Relaxed point defects in NbPO5 (Pnma)

Each is one defect in a periodic cell, named by the atoms that it adds and removes. Nearby atoms may have rearranged, and its site needn't be the most stable one. Unless it was free, the lattice is the bulk crystal's, which may come from another functional.

O in place of one P atom (Nb16O81P15, charge -2, atomic moments summing to 0.9 μB), loosely relaxed in r2SCAN:
112
Lattice="10.6412 6.4098 0 10.6412 -6.4098 0 0 6.4098 -11.9642" pbc="T T T"
O 2.845 4.816 -11.953
O 13.489 4.797 -11.947
O 10.253 1.6 -11.535
O 4.895 7.997 -11.507
O 10.239 8.011 -11.498
O 15.56 7.997 -11.522
P 6.778 4.813 -11.362
P 12.092 4.799 -11.355
P 17.42 4.801 -11.362
P 12.091 11.232 -11.356
O 6.606 3.589 -10.478
O 17.217 3.593 -10.46
O 6.599 6.02 -10.456
O 11.902 6.033 -10.466
O 17.269 6.023 -10.471
O 11.893 9.999 -10.469
O 11.879 3.601 -10.441
O 1.252 6.021 -10.439
Nb 6.712 1.601 -10.275
Nb 6.487 8.011 -10.252
Nb 11.895 8.016 -10.306
Nb 11.896 1.606 -10.225
O 8.163 1.606 -9.265
O 13.524 1.611 -9.305
O 8.207 8.012 -9.238
O 13.47 8.02 -9.23
O 5.477 1.599 -8.735
O 10.85 1.608 -8.697
O 5.569 8.003 -8.745
O 10.849 8.018 -8.731
Nb 9.22 8.008 -7.693
Nb 14.584 8.02 -7.682
O 9.25 -0.422 -7.568
O 9.211 3.618 -7.553
O 14.643 3.626 -7.574
Nb 14.338 1.618 -7.512
O 3.905 3.583 -7.493
O 19.939 3.567 -7.481
O 3.938 6.011 -7.539
O 9.327 6.04 -7.492
O 14.53 6.05 -7.475
Nb 9.347 1.599 -7.37
P 9.447 -1.587 -6.619
O 7.419 1.583 -6.601
O 12.864 1.673 -6.592
P 4.097 4.825 -6.62
P 9.442 4.788 -6.618
P 14.748 4.797 -6.627
O 7.564 7.995 -6.487
O 12.878 8.026 -6.446
O 10.841 -1.543 -5.984
O 10.833 4.711 -5.983
O 5.484 4.804 -5.996
O 16.128 4.842 -5.989
O 5.037 1.612 -5.894
O 15.736 1.612 -5.932
O 10.412 8.005 -5.921
O 10.046 1.604 -5.778
O 8.377 -1.593 -5.533
O 13.664 -1.574 -5.522
O 13.662 4.729 -5.542
O 8.372 4.838 -5.533
P 6.481 1.604 -5.419
P 17.143 1.604 -5.396
P 11.817 8.002 -5.373
O 6.721 0.391 -4.5
O 17.35 0.385 -4.479
O 6.738 2.829 -4.522
O 17.371 2.834 -4.498
O 12.012 6.767 -4.463
O 1.358 2.809 -4.432
Nb 6.728 -1.592 -4.344
Nb 12.045 -1.634 -4.319
Nb 6.724 4.81 -4.344
Nb 12.048 4.795 -4.329
O 12.473 0.489 -4.241
O 12.458 2.685 -4.177
O 11.727 1.572 -3.899
O 10.474 -1.466 -3.262
O 10.475 4.678 -3.261
O 5.142 4.805 -3.24
O 15.789 4.804 -3.238
O 13.114 -1.688 -2.756
O 7.812 -1.6 -2.78
O 7.809 4.806 -2.782
O 13.122 4.88 -2.77
Nb 9.384 -1.588 -1.673
Nb 14.713 -1.603 -1.671
Nb 9.385 4.794 -1.676
Nb 14.712 4.809 -1.674
O 9.403 -3.579 -1.576
O 14.645 0.378 -1.553
O 20.033 0.373 -1.573
O 4.048 0.382 -1.541
O 9.388 0.384 -1.531
O 4.069 2.825 -1.53
O 9.398 2.822 -1.532
O 14.662 2.831 -1.539
P 9.208 -4.806 -0.657
P 3.832 1.601 -0.627
P 9.166 1.604 -0.616
P 14.501 1.6 -0.616
O 5.715 -1.589 -0.492
O 11.036 -1.603 -0.493
O 16.356 -1.592 -0.491
O 11.033 4.823 -0.492
O 13.07 -4.8 -0.079
O 7.774 1.608 -0.069
O 18.433 1.608 -0.11
O 8.174 -1.598 -0.019
O 13.086 1.608 -0.049
O 8.173 4.786 -0.019

O in place of one P atom (Nb16O81P15, charge -4, atomic moments summing to 0.9 μB), loosely relaxed in r2SCAN:
112
Lattice="10.6412 6.4098 0 10.6412 -6.4098 0 0 6.4098 -11.9642" pbc="T T T"
O 8.179 4.778 -11.959
O 13.101 1.585 -11.92
O 2.848 4.823 -11.912
O 13.5 4.792 -11.846
O 10.247 1.593 -11.474
O 4.93 8.012 -11.45
O 10.251 8.04 -11.499
O 15.548 8.034 -11.507
P 6.769 4.774 -11.392
P 17.42 4.799 -11.385
P 12.089 4.793 -11.292
P 12.098 11.234 -11.317
O 17.246 3.572 -10.454
O 6.615 6.032 -10.505
O 17.229 6.01 -10.471
O 6.591 3.596 -10.429
O 11.868 3.588 -10.374
O 1.265 6.017 -10.376
O 11.883 6.022 -10.397
O 11.919 10.001 -10.422
Nb 6.642 8.002 -10.311
Nb 11.914 8.015 -10.305
Nb 6.666 1.592 -10.23
Nb 11.848 1.595 -10.189
O 8.151 1.573 -9.234
O 13.498 1.612 -9.178
O 8.172 7.995 -9.207
O 13.468 8.001 -9.219
O 5.461 1.531 -8.708
O 5.529 7.917 -8.733
O 10.811 8.031 -8.747
O 10.836 1.567 -8.648
O 9.209 -0.467 -7.58
Nb 14.625 1.601 -7.645
O 4.054 3.638 -7.631
O 14.777 3.607 -7.589
O 9.217 5.976 -7.607
Nb 9.286 7.963 -7.593
Nb 14.543 8.028 -7.626
O 9.126 3.558 -7.522
O 19.789 3.523 -7.447
O 14.504 6.029 -7.403
Nb 9.302 1.545 -7.332
O 3.713 6.067 -7.31
P 9.417 -1.626 -6.609
O 7.387 1.537 -6.56
P 4.102 4.758 -6.579
P 9.313 4.784 -6.643
P 14.872 4.779 -6.594
O 12.186 3.079 -6.472
O 12.896 8.139 -6.501
O 13.009 2.051 -6.428
O 7.613 7.889 -6.398
O 10.829 -1.677 -6.072
O 16.303 4.88 -6.09
O 10.651 4.809 -5.953
O 5.507 4.9 -6.031
O 10.483 7.886 -6.018
O 5.01 1.629 -5.864
O 15.801 1.6 -5.935
O 10.044 1.524 -5.759
O 8.212 4.885 -5.603
O 8.409 -1.548 -5.472
O 3.111 4.422 -5.492
P 6.451 1.603 -5.376
O 13.929 4.584 -5.429
P 17.188 1.585 -5.323
P 11.894 7.923 -5.319
O 12.37 0.199 -4.626
O 12.179 6.625 -4.644
O 6.711 2.84 -4.509
O 17.402 2.844 -4.482
Nb 12.068 4.363 -4.52
Nb 12.077 -1.495 -4.414
O 6.676 0.418 -4.427
O 1.279 2.702 -4.403
Nb 6.735 -1.573 -4.289
O 17.308 0.414 -4.345
Nb 6.677 4.82 -4.277
O 11.974 2.779 -3.828
O 15.799 4.787 -3.259
O 10.45 -1.527 -3.227
O 5.088 4.774 -3.235
O 10.488 4.867 -3.232
O 7.801 4.798 -2.784
O 13.154 4.877 -2.814
O 13.076 -1.678 -2.674
O 7.808 -1.59 -2.74
Nb 9.439 -1.595 -1.696
Nb 14.613 -1.622 -1.667
Nb 9.467 4.835 -1.745
Nb 14.6 4.813 -1.732
O 9.422 2.833 -1.56
O 9.426 -3.582 -1.521
O 4.052 0.383 -1.475
O 9.393 0.394 -1.516
O 14.65 0.369 -1.517
O 20.03 0.404 -1.528
O 4.029 2.805 -1.469
O 14.615 2.816 -1.548
P 9.194 -4.796 -0.611
P 3.85 1.59 -0.558
P 9.209 1.633 -0.644
P 14.501 1.605 -0.615
O 5.709 -1.643 -0.501
O 16.338 -1.636 -0.483
O 11.05 -1.606 -0.434
O 11.028 4.835 -0.426
O 7.803 1.641 -0.063
O 18.426 1.628 -0.061
O 13.084 1.586 -0.023
O 8.169 4.788 -0.013

Nb in place of one O atom (Nb17O79P16, charge +1), loosely relaxed in r2SCAN:
112
Lattice="10.6412 6.4098 0 10.6412 -6.4098 0 0 6.4098 -11.9642" pbc="T T T"
O 13.113 1.569 -11.917
O 13.467 4.747 -11.948
O 2.862 4.773 -11.932
O 8.156 4.787 -11.922
O 4.955 7.981 -11.57
O 10.262 7.928 -11.466
O 15.568 7.942 -11.485
O 10.247 1.502 -11.44
P 6.742 4.822 -11.349
P 12.101 4.761 -11.3
P 17.427 4.802 -11.333
P 12.13 11.179 -11.3
O 6.523 3.573 -10.491
O 11.928 3.523 -10.381
O 17.218 3.589 -10.435
O 6.59 6.017 -10.411
O 11.953 5.969 -10.377
O 17.285 6.029 -10.421
O 11.919 9.943 -10.424
Nb 6.566 1.602 -10.304
Nb 11.912 1.559 -10.289
O 1.347 5.946 -10.31
Nb 6.532 8.009 -10.27
Nb 11.891 7.959 -10.289
O 8.232 1.712 -9.276
O 13.521 7.982 -9.224
O 8.139 8.066 -9.177
O 13.369 1.42 -9.005
O 16.04 1.616 -8.787
O 5.545 1.632 -8.712
O 10.848 7.998 -8.721
O 10.929 1.257 -8.481
O 3.961 5.947 -7.796
Nb 14.552 7.961 -7.662
Nb 9.238 8.059 -7.656
Nb 9.131 1.667 -7.636
O 9.366 3.636 -7.601
O 14.689 5.985 -7.591
O 8.934 -0.333 -7.498
Nb 12.472 0.143 -7.515
Nb 14.629 1.706 -7.452
O 19.988 3.646 -7.511
O 9.188 6.073 -7.523
O 3.863 3.53 -7.414
O 14.334 3.608 -7.221
P 4.074 4.851 -6.694
P 9.412 -1.505 -6.646
P 9.421 4.842 -6.649
O 7.504 1.781 -6.504
P 14.783 4.902 -6.515
O 12.908 7.858 -6.468
O 18.236 1.676 -6.427
O 10.896 -1.208 -6.267
O 16.203 4.761 -6.007
O 10.789 4.919 -5.993
O 10.443 8.008 -5.966
O 13.443 -1.21 -5.864
O 5.087 1.519 -5.925
O 10.286 1.686 -5.883
O 5.361 4.893 -5.934
O 15.798 1.538 -5.837
O 8.309 4.72 -5.616
P 11.792 1.54 -5.521
O 8.528 -1.679 -5.424
P 6.489 1.612 -5.372
O 13.786 5.177 -5.41
P 11.843 8.01 -5.383
P 17.237 1.599 -5.295
O 12.271 2.882 -4.889
O 1.43 2.943 -4.662
O 6.83 0.37 -4.543
O 17.471 0.363 -4.432
O 11.905 0.49 -4.352
O 6.62 2.813 -4.436
O 17.373 2.82 -4.391
Nb 12.065 4.832 -4.376
O 11.966 6.857 -4.371
Nb 6.775 -1.6 -4.292
Nb 11.987 -1.502 -4.272
Nb 6.761 4.786 -4.292
O 10.45 -1.642 -3.208
O 10.528 4.698 -3.215
O 5.196 4.817 -3.171
O 15.819 4.852 -3.236
O 13.189 -1.572 -2.875
O 7.871 4.748 -2.798
O 13.132 4.7 -2.796
O 7.811 -1.625 -2.716
Nb 9.447 4.766 -1.65
Nb 14.694 4.789 -1.695
Nb 9.368 -1.636 -1.598
Nb 14.733 -1.615 -1.648
O 3.944 0.363 -1.557
O 9.422 -3.619 -1.461
O 9.378 0.348 -1.508
O 20.039 0.343 -1.524
O 14.664 0.361 -1.525
O 3.979 2.812 -1.529
O 9.436 2.797 -1.466
O 14.734 2.809 -1.498
P 9.2 -4.863 -0.592
P 3.845 1.575 -0.631
P 9.188 1.562 -0.587
P 14.502 1.581 -0.61
O 5.702 -1.532 -0.49
O 11.004 -1.641 -0.384
O 16.324 -1.586 -0.429
O 11.035 4.847 -0.392
O 7.798 1.584 -0.008
O 13.107 1.589 -0.022
O 18.436 1.565 -0.028
O 8.156 4.784 -0.015

Nb in place of one O atom (Nb17O79P16, charge +3), loosely relaxed in r2SCAN:
112
Lattice="10.6412 6.4098 0 10.6412 -6.4098 0 0 6.4098 -11.9642" pbc="T T T"
O 13.45 4.741 -11.934
O 2.856 4.763 -11.928
O 8.149 4.775 -11.946
O 13.179 1.59 -11.766
O 5.018 7.966 -11.572
O 10.286 7.937 -11.478
O 15.577 7.937 -11.485
O 10.273 1.489 -11.424
P 6.738 4.811 -11.356
P 12.088 4.78 -11.288
P 17.439 4.816 -11.342
P 12.132 11.183 -11.284
O 6.525 3.567 -10.497
O 17.267 3.573 -10.471
O 11.889 3.528 -10.369
O 6.641 6.018 -10.424
O 11.948 5.981 -10.359
O 17.29 6.024 -10.411
Nb 6.679 8.004 -10.365
O 11.915 9.96 -10.394
Nb 6.556 1.596 -10.298
Nb 11.874 1.582 -10.304
O 1.362 5.969 -10.304
Nb 11.912 7.975 -10.281
O 8.241 1.709 -9.269
O 13.532 7.999 -9.228
O 8.169 8.052 -9.204
O 13.307 1.439 -8.893
O 5.459 8.012 -8.833
O 5.557 1.647 -8.702
O 10.844 8.007 -8.71
O 10.944 1.195 -8.436
O 3.931 5.967 -7.811
Nb 14.561 7.963 -7.659
Nb 9.08 1.661 -7.611
Nb 14.785 1.73 -7.555
O 9.363 3.623 -7.59
O 14.696 5.989 -7.615
Nb 9.269 8.053 -7.626
O 8.893 -0.337 -7.497
Nb 12.448 0.128 -7.493
O 19.969 3.637 -7.502
O 9.189 6.071 -7.521
O 3.849 3.543 -7.399
O 14.423 3.596 -7.317
P 4.059 4.869 -6.701
P 9.387 -1.504 -6.647
P 9.404 4.837 -6.645
P 14.802 4.897 -6.554
O 7.464 1.792 -6.514
O 12.903 7.837 -6.503
O 18.225 1.668 -6.442
O 10.876 -1.2 -6.283
O 13.367 -1.149 -5.953
O 16.206 4.775 -6.013
O 10.763 4.919 -5.971
O 10.451 8.003 -5.963
O 5.06 1.513 -5.913
O 15.792 1.534 -5.879
O 5.305 4.937 -5.896
O 10.199 1.68 -5.83
O 8.273 4.721 -5.629
P 11.689 1.524 -5.467
O 13.76 5.099 -5.477
O 8.515 -1.677 -5.416
P 6.462 1.616 -5.36
P 11.865 7.998 -5.398
P 17.234 1.6 -5.3
O 12.218 2.859 -4.887
O 1.466 2.941 -4.699
O 6.825 0.377 -4.541
O 17.446 0.369 -4.433
O 6.601 2.825 -4.441
O 17.338 2.828 -4.409
Nb 12.069 4.826 -4.391
O 11.998 6.85 -4.386
Nb 6.771 -1.592 -4.287
O 11.862 0.466 -4.333
Nb 6.765 4.791 -4.275
Nb 11.955 -1.536 -4.244
O 10.423 -1.707 -3.228
O 10.535 4.716 -3.214
O 15.814 4.877 -3.23
O 5.186 4.807 -3.148
O 13.177 -1.578 -2.883
O 13.135 4.693 -2.815
O 7.876 4.763 -2.799
O 7.811 -1.632 -2.71
Nb 9.474 4.773 -1.653
Nb 14.685 4.786 -1.692
Nb 9.359 -1.64 -1.586
Nb 14.738 -1.608 -1.63
O 9.427 0.342 -1.539
O 3.887 0.363 -1.512
O 14.645 0.36 -1.513
O 20.076 0.352 -1.522
O 3.955 2.813 -1.484
O 9.469 2.8 -1.497
O 14.74 2.813 -1.492
O 9.451 -3.621 -1.436
P 9.204 -4.869 -0.595
P 3.879 1.576 -0.594
P 9.256 1.561 -0.63
P 14.503 1.587 -0.603
O 5.692 -1.521 -0.487
O 10.99 -1.628 -0.372
O 16.312 -1.578 -0.415
O 11.03 4.854 -0.371
O 7.844 1.567 -0.057
O 13.111 1.609 -0.003
O 18.46 1.552 -0.007
O 8.156 4.806 -0.044

Nb in place of one O atom (Nb17O79P16, charge +5), loosely relaxed in r2SCAN:
112
Lattice="10.6412 6.4098 0 10.6412 -6.4098 0 0 6.4098 -11.9642" pbc="T T T"
O 2.834 4.836 -11.924
O 13.537 4.812 -11.862
O 13.242 1.587 -11.753
O 10.285 1.539 -11.523
O 5.051 7.878 -11.547
O 15.482 7.896 -11.536
O 10.251 7.977 -11.486
P 6.772 4.802 -11.397
P 12.124 4.844 -11.327
P 17.472 4.813 -11.335
P 12.093 11.24 -11.299
O 6.491 3.557 -10.549
O 17.24 3.556 -10.487
O 6.719 6.01 -10.451
Nb 11.837 1.647 -10.422
O 11.913 3.569 -10.431
O 11.919 6.026 -10.387
O 17.275 6.025 -10.417
Nb 6.748 7.986 -10.439
Nb 17.05 8.001 -10.395
O 11.879 9.998 -10.433
O 1.316 6.021 -10.289
Nb 11.883 8.016 -10.306
O 8.113 1.686 -9.278
O 8.15 8.073 -9.2
O 13.487 8.069 -9.231
O 5.491 1.653 -8.76
O 5.427 7.891 -8.831
O 10.769 1.525 -8.69
O 10.816 8.024 -8.726
O 13.094 1.408 -8.616
O 9.613 -0.34 -7.688
Nb 8.956 1.713 -7.707
Nb 14.515 8.047 -7.664
Nb 14.797 1.664 -7.609
O 9.259 6.012 -7.573
O 14.571 6.045 -7.588
Nb 9.273 7.988 -7.627
Nb 11.774 0.279 -7.491
O 9.229 3.578 -7.454
O 14.595 3.573 -7.459
O 3.877 3.646 -7.443
O 20.019 3.596 -7.412
O 13.995 -0.335 -7.212
P 9.573 -1.533 -6.643
P 9.421 4.86 -6.583
P 14.805 4.889 -6.619
O 7.525 1.504 -6.453
P 4.001 4.812 -6.463
O 7.565 7.962 -6.496
O 12.886 8.013 -6.443
O 11.14 -1.379 -6.27
O 10.6 1.365 -6.09
O 16.209 4.887 -6.059
O 5.425 5.075 -6.051
O 5.073 1.565 -5.965
O 10.812 4.825 -5.995
O 10.423 7.88 -5.954
O 15.766 1.56 -5.91
O 8.597 -1.332 -5.536
O 8.324 4.879 -5.547
O 13.74 4.9 -5.537
P 11.819 7.965 -5.363
P 11.968 1.429 -5.292
P 6.436 1.606 -5.333
P 17.224 1.613 -5.348
O 3.09 4.609 -5.266
O 12.247 2.787 -4.728
O 6.661 2.9 -4.575
O 17.411 2.902 -4.564
O 1.244 2.789 -4.461
O 6.686 0.441 -4.389
O 17.384 0.448 -4.384
Nb 12.096 4.824 -4.36
O 12.057 6.774 -4.426
Nb 6.722 -1.544 -4.284
Nb 6.711 4.87 -4.29
O 12.103 0.342 -4.244
Nb 12.105 -1.72 -4.098
O 10.398 -1.614 -3.284
O 15.746 -1.607 -3.212
O 10.514 4.718 -3.246
O 15.796 4.818 -3.241
O 7.819 -1.609 -2.773
O 13.13 4.722 -2.79
O 7.814 4.794 -2.784
O 13.059 -1.763 -2.557
Nb 9.406 -1.612 -1.658
Nb 9.44 4.801 -1.693
Nb 14.683 4.799 -1.659
Nb 14.784 -1.606 -1.586
O 9.424 0.367 -1.558
O 14.594 0.367 -1.592
O 20.006 0.375 -1.567
O 9.428 -3.597 -1.509
O 3.911 0.38 -1.546
O 9.47 2.826 -1.539
O 14.692 2.827 -1.504
O 4.063 2.818 -1.429
P 9.157 -4.83 -0.665
P 9.267 1.594 -0.671
P 14.412 1.575 -0.677
P 3.939 1.561 -0.594
O 5.695 -1.495 -0.503
O 16.384 -1.539 -0.455
O 11.061 -1.6 -0.449
O 11.013 4.936 -0.401
O 7.835 1.606 -0.107
O 13.034 1.604 -0.064
O 8.164 -1.663 -0.037
O 18.445 1.59 -0.01
O 8.202 4.791 0

Nb in place of one O atom (Nb17O79P16, charge +7), loosely relaxed in r2SCAN:
112
Lattice="10.6412 6.4098 0 10.6412 -6.4098 0 0 6.4098 -11.9642" pbc="T T T"
O 8.161 4.781 -11.951
O 18.384 7.919 -11.963
O 13.227 1.595 -11.925
O 13.506 4.735 -11.947
O 8.215 11.201 -11.943
O 10.172 1.682 -11.495
O 5.011 7.979 -11.474
O 15.533 8.001 -11.476
O 10.278 8.108 -11.529
P 12.111 4.741 -11.353
P 12.119 11.085 -11.439
P 6.767 4.768 -11.32
P 17.491 4.783 -11.292
O 1.228 6.007 -10.689
Nb 11.828 1.551 -10.639
O 11.884 5.986 -10.493
O 6.614 3.532 -10.431
O 11.986 3.49 -10.411
O 17.32 3.534 -10.422
O 6.627 5.992 -10.411
O 17.266 6 -10.385
Nb 6.726 7.967 -10.376
Nb 11.913 7.973 -10.377
O 11.965 9.982 -10.399
Nb 17.107 7.976 -10.338
O 13.549 7.974 -9.321
O 8.273 1.62 -9.18
O 8.174 7.997 -9.183
O 11.838 1.162 -8.662
O 16.1 1.545 -8.686
O 5.579 1.611 -8.689
O 10.896 8.055 -8.748
O 3.402 6.188 -7.806
O 9.781 -0.276 -7.734
Nb 9.359 7.991 -7.675
Nb 14.519 7.997 -7.737
O 3.872 3.675 -7.595
O 9.381 6.016 -7.584
O 14.56 6.012 -7.562
Nb 8.947 1.685 -7.543
O 14.509 3.533 -7.466
O 19.862 3.654 -7.541
O 9.364 3.533 -7.419
Nb 14.969 1.694 -7.323
Nb 11.938 -0.031 -7.181
P 3.896 4.96 -6.816
P 9.428 -1.509 -6.741
P 14.737 4.848 -6.591
P 9.451 4.869 -6.576
O 12.886 8.006 -6.581
O 7.46 1.561 -6.446
O 7.723 7.921 -6.444
O 10.889 -1.497 -6.13
O 10.769 1.33 -6.066
O 13.069 1.375 -6.111
O 5.149 5.326 -6.102
O 13.22 -1.316 -5.955
O 4.983 1.631 -5.973
O 16.135 4.803 -6.014
O 10.469 8.106 -5.954
O 10.8 4.852 -5.911
O 8.375 -1.146 -5.755
O 15.994 1.818 -5.78
O 8.259 4.899 -5.644
O 13.65 4.826 -5.538
P 11.894 8.07 -5.437
P 6.327 1.685 -5.325
P 17.489 1.711 -5.247
P 11.935 1.601 -5.012
O 1.556 2.89 -4.578
O 6.578 2.996 -4.631
O 17.766 2.992 -4.506
O 12.087 6.893 -4.477
O 6.588 0.523 -4.392
Nb 6.732 -1.464 -4.304
O 17.47 0.524 -4.311
O 11.965 2.897 -4.337
Nb 6.706 4.945 -4.279
Nb 12.059 4.972 -4.274
Nb 12.028 -1.667 -4.074
O 11.971 0.397 -4.114
O 10.401 -1.774 -3.25
O 15.83 4.739 -3.273
O 15.746 -1.532 -3.242
O 10.451 4.889 -3.231
O 7.84 -1.426 -2.792
O 7.78 4.8 -2.812
O 13.154 4.854 -2.758
O 13.153 -1.688 -2.676
Nb 9.409 4.743 -1.674
Nb 14.747 4.754 -1.67
O 9.231 -3.633 -1.569
Nb 9.343 -1.64 -1.596
Nb 14.826 -1.627 -1.576
O 9.294 2.766 -1.626
O 14.741 2.778 -1.574
O 4.091 0.336 -1.509
O 9.501 0.323 -1.488
O 14.711 0.335 -1.492
O 20.066 0.325 -1.476
O 4.136 2.789 -1.522
P 9.082 -4.849 -0.678
P 9.24 1.581 -0.668
P 14.494 1.588 -0.654
P 4.009 1.567 -0.637
O 11.059 4.565 -0.558
O 11.023 -1.787 -0.452
O 5.708 -1.64 -0.444
O 16.4 -1.627 -0.412
O 13.092 1.617 -0.081
O 2.884 -1.708 -0.032
O 7.838 1.511 -0.038

Nb in place of one O atom (Nb17O79P16, charge +2, atomic moments summing to 0.9 μB), loosely relaxed in r2SCAN:
112
Lattice="10.6412 6.4098 0 10.6412 -6.4098 0 0 6.4098 -11.9642" pbc="T T T"
O 13.461 4.743 -11.942
O 2.859 4.765 -11.936
O 8.155 4.778 -11.944
O 13.159 1.591 -11.834
O 5.003 7.971 -11.584
O 10.274 7.932 -11.472
O 15.57 7.935 -11.489
O 10.265 1.499 -11.44
P 6.744 4.817 -11.361
P 12.095 4.775 -11.3
P 17.433 4.811 -11.335
P 12.133 11.19 -11.292
O 6.519 3.57 -10.505
O 17.242 3.577 -10.456
O 11.896 3.537 -10.379
O 6.628 6.015 -10.42
O 11.956 5.984 -10.378
O 17.285 6.024 -10.409
O 11.913 9.958 -10.412
Nb 6.555 1.6 -10.302
Nb 11.89 1.581 -10.284
O 1.369 5.964 -10.307
Nb 6.613 8.003 -10.327
Nb 11.906 7.974 -10.289
O 8.22 1.715 -9.269
O 13.521 7.997 -9.223
O 8.148 8.056 -9.188
O 13.328 1.462 -8.945
O 16.055 1.586 -8.832
O 5.54 1.645 -8.71
O 10.841 8.001 -8.718
O 10.896 1.22 -8.518
O 3.95 5.956 -7.778
Nb 14.554 7.965 -7.656
Nb 9.108 1.664 -7.63
O 9.364 3.631 -7.598
O 14.687 5.984 -7.604
Nb 9.259 8.057 -7.64
O 8.916 -0.334 -7.486
Nb 12.451 0.142 -7.498
Nb 14.728 1.707 -7.504
O 19.978 3.641 -7.512
O 9.184 6.073 -7.514
O 3.844 3.535 -7.383
O 14.39 3.59 -7.274
P 4.062 4.859 -6.672
P 9.402 -1.51 -6.642
P 9.412 4.836 -6.646
O 7.485 1.793 -6.511
P 14.792 4.894 -6.54
O 12.903 7.841 -6.484
O 18.232 1.68 -6.432
O 10.886 -1.216 -6.268
O 16.204 4.767 -6.012
O 10.775 4.914 -5.98
O 10.447 8.009 -5.965
O 13.432 -1.176 -5.85
O 5.076 1.508 -5.919
O 15.803 1.526 -5.861
O 10.26 1.673 -5.88
O 5.349 4.903 -5.915
O 8.291 4.711 -5.619
P 11.755 1.521 -5.485
O 8.517 -1.694 -5.421
P 6.479 1.611 -5.37
O 13.767 5.124 -5.45
P 11.854 8.003 -5.387
P 17.245 1.597 -5.29
O 12.234 2.867 -4.865
O 1.451 2.938 -4.677
O 6.836 0.37 -4.549
O 17.469 0.363 -4.43
O 6.608 2.812 -4.434
O 17.348 2.82 -4.391
Nb 12.067 4.823 -4.383
O 11.979 6.849 -4.379
Nb 6.774 -1.596 -4.29
Nb 11.979 -1.518 -4.251
O 11.867 0.475 -4.32
Nb 6.764 4.781 -4.284
O 10.422 -1.685 -3.233
O 10.525 4.71 -3.214
O 5.182 4.816 -3.165
O 15.809 4.87 -3.24
O 13.171 -1.581 -2.859
O 13.129 4.699 -2.803
O 7.867 4.751 -2.793
O 7.804 -1.623 -2.712
Nb 9.462 4.774 -1.651
Nb 14.69 4.793 -1.696
Nb 9.371 -1.637 -1.601
Nb 14.74 -1.609 -1.637
O 9.433 -3.617 -1.451
O 9.404 0.348 -1.529
O 3.912 0.367 -1.539
O 14.649 0.364 -1.525
O 20.054 0.352 -1.527
O 3.977 2.815 -1.51
O 9.453 2.802 -1.478
O 14.744 2.815 -1.499
P 9.203 -4.863 -0.594
P 3.864 1.58 -0.613
P 9.225 1.562 -0.61
P 14.502 1.588 -0.613
O 5.699 -1.516 -0.495
O 11.002 -1.625 -0.391
O 16.317 -1.577 -0.421
O 11.033 4.863 -0.381
O 7.823 1.572 -0.032
O 13.108 1.611 -0.017
O 18.449 1.557 -0.016
O 8.156 4.8 -0.028

Nb in place of one O atom (Nb17O79P16, charge +4, atomic moments summing to 0.9 μB), loosely relaxed in r2SCAN:
112
Lattice="10.6412 6.4098 0 10.6412 -6.4098 0 0 6.4098 -11.9642" pbc="T T T"
O 2.827 4.846 -11.928
O 13.529 4.827 -11.874
O 13.236 1.59 -11.766
O 10.29 1.543 -11.518
O 5.052 7.873 -11.548
O 15.51 7.897 -11.521
O 10.263 7.981 -11.497
P 6.766 4.8 -11.386
P 17.461 4.812 -11.345
P 12.12 4.851 -11.331
P 12.088 11.248 -11.301
O 6.505 3.556 -10.532
O 17.231 3.554 -10.497
Nb 11.847 1.658 -10.386
O 11.916 3.586 -10.433
O 6.716 6.008 -10.44
O 11.915 6.035 -10.39
O 17.277 6.017 -10.415
Nb 6.75 7.987 -10.434
Nb 17.084 7.995 -10.368
O 11.881 10.001 -10.439
O 1.3 6.02 -10.292
Nb 11.886 8.023 -10.3
O 8.129 1.655 -9.247
O 8.158 8.076 -9.204
O 13.485 8.073 -9.22
O 5.494 1.647 -8.752
O 5.457 7.916 -8.82
O 13.176 1.417 -8.743
O 10.777 1.563 -8.707
O 10.813 8.038 -8.726
O 9.623 -0.378 -7.686
Nb 9.019 1.694 -7.685
Nb 14.519 8.053 -7.654
Nb 14.779 1.683 -7.644
O 9.265 6.019 -7.578
O 14.566 6.054 -7.577
Nb 9.271 8.002 -7.615
Nb 11.84 0.222 -7.526
O 3.889 3.65 -7.459
O 14.589 3.593 -7.478
O 9.193 3.583 -7.437
O 19.978 3.584 -7.382
O 14.037 -0.335 -7.255
P 9.558 -1.537 -6.612
P 9.415 4.868 -6.585
P 14.798 4.89 -6.619
P 4.008 4.819 -6.479
O 7.558 7.942 -6.492
O 7.551 1.481 -6.447
O 12.902 8.018 -6.424
O 11.06 -1.439 -6.142
O 10.554 1.336 -6.073
O 16.2 4.894 -6.055
O 5.429 5.069 -6.053
O 5.094 1.584 -5.973
O 10.808 4.824 -6.003
O 10.438 7.886 -5.954
O 15.752 1.576 -5.924
O 8.523 -1.332 -5.551
O 8.329 4.924 -5.535
O 13.736 4.89 -5.535
P 11.951 1.407 -5.354
P 17.2 1.616 -5.356
P 6.461 1.609 -5.343
O 3.077 4.618 -5.301
P 11.83 7.959 -5.344
O 12.203 2.772 -4.743
O 6.692 2.908 -4.588
O 17.405 2.905 -4.574
O 6.671 0.45 -4.379
O 17.353 0.456 -4.38
O 1.265 2.774 -4.432
Nb 12.088 4.78 -4.369
O 12.054 6.748 -4.433
Nb 6.728 -1.538 -4.295
O 12.097 0.339 -4.263
Nb 6.71 4.878 -4.294
Nb 12.078 -1.7 -4.126
O 10.392 -1.638 -3.268
O 10.505 4.719 -3.246
O 5.106 4.796 -3.22
O 15.795 4.818 -3.238
O 7.811 -1.609 -2.772
O 13.128 4.699 -2.792
O 7.809 4.804 -2.782
O 13.066 -1.733 -2.585
Nb 9.396 -1.618 -1.653
Nb 9.436 4.806 -1.694
Nb 14.681 4.803 -1.668
Nb 14.766 -1.603 -1.603
O 9.421 0.365 -1.559
O 14.612 0.374 -1.58
O 20.005 0.376 -1.56
O 9.42 -3.598 -1.502
O 3.919 0.382 -1.548
O 9.463 2.826 -1.544
O 14.708 2.831 -1.484
O 4.064 2.822 -1.425
P 9.268 1.594 -0.674
P 14.44 1.578 -0.655
P 9.17 -4.832 -0.647
P 3.932 1.562 -0.589
O 5.687 -1.497 -0.487
O 16.376 -1.534 -0.461
O 11.054 -1.589 -0.45
O 11.007 4.929 -0.405
O 7.841 1.603 -0.102
O 8.157 -1.662 -0.032
O 13.06 1.605 -0.041
O 18.452 1.587 0
O 8.195 4.786 -0.004
